Relaxed surfaces of ZrN (Fm-3m)

Miller indices refer to the conventional cell with roughly a = 4.6 Å. A slab's termination, or an adsorbate's site, needn't be the most stable one. Unless it was free, the lattice is the bulk crystal's, which may come from another functional.

A (100) slab with CO added as an adsorbate (1 C, 16 N, 1 O and 16 Zr atoms), relaxed in r2SCAN with the first 16 atoms held:
34
Lattice="6.4856 0 0 0 6.4856 0 0 0 21.879" pbc="T T F"
N 1.621 1.621 6.217
N 4.864 1.621 6.217
N 1.621 4.864 6.217
N 4.864 4.864 6.217
Zr 0 0 6.36
Zr 3.243 0 6.36
Zr 0 3.243 6.36
Zr 3.243 3.243 6.36
N 0 0 8.505
N 3.243 0 8.505
N 0 3.243 8.505
N 3.243 3.243 8.505
Zr 1.621 1.621 8.572
Zr 4.864 1.621 8.572
Zr 1.621 4.864 8.572
Zr 4.864 4.864 8.572
Zr 0.006 3.227 10.723
Zr 3.239 3.249 10.803
Zr 0.011 6.473 10.789
Zr 3.236 6.475 10.778
N 1.639 1.606 10.947
N 4.846 1.609 10.923
N 1.627 4.872 10.972
N 4.858 4.87 10.968
N 6.438 3.195 12.811
N 6.477 0.051 13.027
Zr 4.889 1.607 13.109
N 3.284 3.249 13.131
Zr 1.631 1.62 13.158
Zr 1.572 4.803 13.218
Zr 4.857 4.895 13.157
N 3.237 6.458 13.203
C 0.167 3.069 14.225
O 6.403 4.372 14.748

A (100) slab with CO added as an adsorbate (1 C, 16 N, 1 O and 16 Zr atoms), relaxed in r2SCAN with the first 16 atoms held:
34
Lattice="6.4856 0 0 0 6.4856 0 0 0 21.879" pbc="T T F"
N 1.621 1.621 6.217
N 4.864 1.621 6.217
N 1.621 4.864 6.217
N 4.864 4.864 6.217
Zr 0 0 6.36
Zr 3.243 0 6.36
Zr 0 3.243 6.36
Zr 3.243 3.243 6.36
N 0 0 8.505
N 3.243 0 8.505
N 0 3.243 8.505
N 3.243 3.243 8.505
Zr 1.621 1.621 8.572
Zr 4.864 1.621 8.572
Zr 1.621 4.864 8.572
Zr 4.864 4.864 8.572
Zr 3.248 0.048 10.806
Zr 6.482 0.042 10.804
Zr 3.247 3.211 10.806
Zr 6.483 3.216 10.805
N 1.64 1.629 10.912
N 4.852 1.629 10.892
N 1.629 4.872 10.888
N 4.865 4.872 10.915
N 0.023 3.364 13.038
Zr 1.635 4.878 13.013
Zr 4.87 4.877 13.037
N 0.023 6.39 13.038
N 3.241 3.282 13.115
N 3.241 6.472 13.116
Zr 1.53 1.635 13.195
Zr 4.951 1.634 13.197
C 6.313 1.636 14.957
O 0.923 1.637 15.467

A (100) slab with CO added as an adsorbate (1 C, 16 N, 1 O and 16 Zr atoms), relaxed in r2SCAN with the first 16 atoms held:
34
Lattice="6.4856 0 0 0 6.4856 0 0 0 21.879" pbc="T T F"
N 1.621 1.621 6.217
N 4.864 1.621 6.217
N 1.621 4.864 6.217
N 4.864 4.864 6.217
Zr 0 0 6.36
Zr 3.243 0 6.36
Zr 0 3.243 6.36
Zr 3.243 3.243 6.36
N 0 0 8.505
N 3.243 0 8.505
N 0 3.243 8.505
N 3.243 3.243 8.505
Zr 1.621 1.621 8.572
Zr 4.864 1.621 8.572
Zr 1.621 4.864 8.572
Zr 4.864 4.864 8.572
Zr 0.023 0.023 10.808
Zr 3.22 0.023 10.808
N 1.621 1.621 10.838
Zr 0.023 3.22 10.808
Zr 3.22 3.22 10.808
N 4.864 1.621 10.899
N 1.621 4.864 10.899
N 4.864 4.864 10.885
Zr 4.864 1.621 13.038
Zr 1.622 4.864 13.038
Zr 4.864 4.864 13.01
Zr 1.622 1.621 13.138
N 3.271 3.271 13.114
N 6.457 3.271 13.114
N 3.271 6.457 13.114
N 6.457 6.457 13.114
C 1.622 1.614 15.434
O 1.623 1.607 16.584

A (100) slab (16 N and 16 Zr atoms), relaxed in HSE06+D4 with the first 16 atoms held:
32
Lattice="6.4856 0 0 0 6.4856 0 0 0 21.879" pbc="T T F"
N 1.621 1.621 6.217
N 4.864 1.621 6.217
N 1.621 4.864 6.217
N 4.864 4.864 6.217
Zr 0 0 6.36
Zr 3.243 0 6.36
Zr 0 3.243 6.36
Zr 3.243 3.243 6.36
N 0 0 8.505
N 3.243 0 8.505
N 0 3.243 8.505
N 3.243 3.243 8.505
Zr 1.621 1.621 8.572
Zr 4.864 1.621 8.572
Zr 1.621 4.864 8.572
Zr 4.864 4.864 8.572
Zr 0 0 10.745
Zr 3.243 0 10.745
Zr 0 3.243 10.745
Zr 3.243 3.243 10.745
N 1.621 1.621 10.848
N 4.864 1.621 10.848
N 1.621 4.864 10.848
N 4.864 4.864 10.848
Zr 1.621 1.621 12.944
Zr 4.864 1.621 12.944
Zr 1.621 4.864 12.944
Zr 4.864 4.864 12.944
N 0 0 13.083
N 3.243 0 13.083
N 0 3.243 13.083
N 3.243 3.243 13.083

A (100) slab with CO added as an adsorbate (1 C, 16 N, 1 O and 16 Zr atoms), relaxed in HSE06+D4 with the first 16 atoms held:
34
Lattice="6.4856 0 0 0 6.4856 0 0 0 21.879" pbc="T T F"
N 1.621 1.621 6.217
N 4.864 1.621 6.217
N 1.621 4.864 6.217
N 4.864 4.864 6.217
Zr 0 0 6.36
Zr 3.243 0 6.36
Zr 0 3.243 6.36
Zr 3.243 3.243 6.36
N 0 0 8.505
N 3.243 0 8.505
N 0 3.243 8.505
N 3.243 3.243 8.505
Zr 1.621 1.621 8.572
Zr 4.864 1.621 8.572
Zr 1.621 4.864 8.572
Zr 4.864 4.864 8.572
Zr 0.009 3.223 10.704
Zr 3.24 3.247 10.777
Zr 0.01 6.468 10.764
Zr 3.238 6.476 10.765
N 1.633 1.598 10.914
N 4.853 1.617 10.881
N 1.632 4.878 10.923
N 4.856 4.86 10.932
N 6.441 3.193 12.758
N 6.476 0.054 12.967
Zr 4.893 1.603 13.047
Zr 1.635 1.624 13.096
N 3.289 3.249 13.067
Zr 1.569 4.789 13.147
Zr 4.864 4.893 13.095
N 3.242 6.46 13.14
C 0.161 3.073 14.155
O 6.413 4.374 14.67

A (100) slab with CO added as an adsorbate (1 C, 16 N, 1 O and 16 Zr atoms), relaxed in HSE06+D4 with the first 16 atoms held:
34
Lattice="6.4856 0 0 0 6.4856 0 0 0 21.879" pbc="T T F"
N 1.621 1.621 6.217
N 4.864 1.621 6.217
N 1.621 4.864 6.217
N 4.864 4.864 6.217
Zr 0 0 6.36
Zr 3.243 0 6.36
Zr 0 3.243 6.36
Zr 3.243 3.243 6.36
N 0 0 8.505
N 3.243 0 8.505
N 0 3.243 8.505
N 3.243 3.243 8.505
Zr 1.621 1.621 8.572
Zr 4.864 1.621 8.572
Zr 1.621 4.864 8.572
Zr 4.864 4.864 8.572
Zr 3.241 0.034 10.776
Zr 6.477 0.038 10.771
Zr 3.241 3.208 10.775
Zr 6.477 3.204 10.771
N 1.647 1.621 10.879
N 4.833 1.621 10.863
N 1.608 4.864 10.856
N 4.868 4.864 10.88
N 0.004 3.358 12.985
Zr 1.628 4.863 12.952
Zr 4.853 4.863 12.975
N 0.004 6.367 12.985
Zr 1.504 1.62 13.113
Zr 4.96 1.62 13.113
N 3.234 3.275 13.051
N 3.234 6.45 13.052
C 6.338 1.621 14.868
O 0.934 1.622 15.387
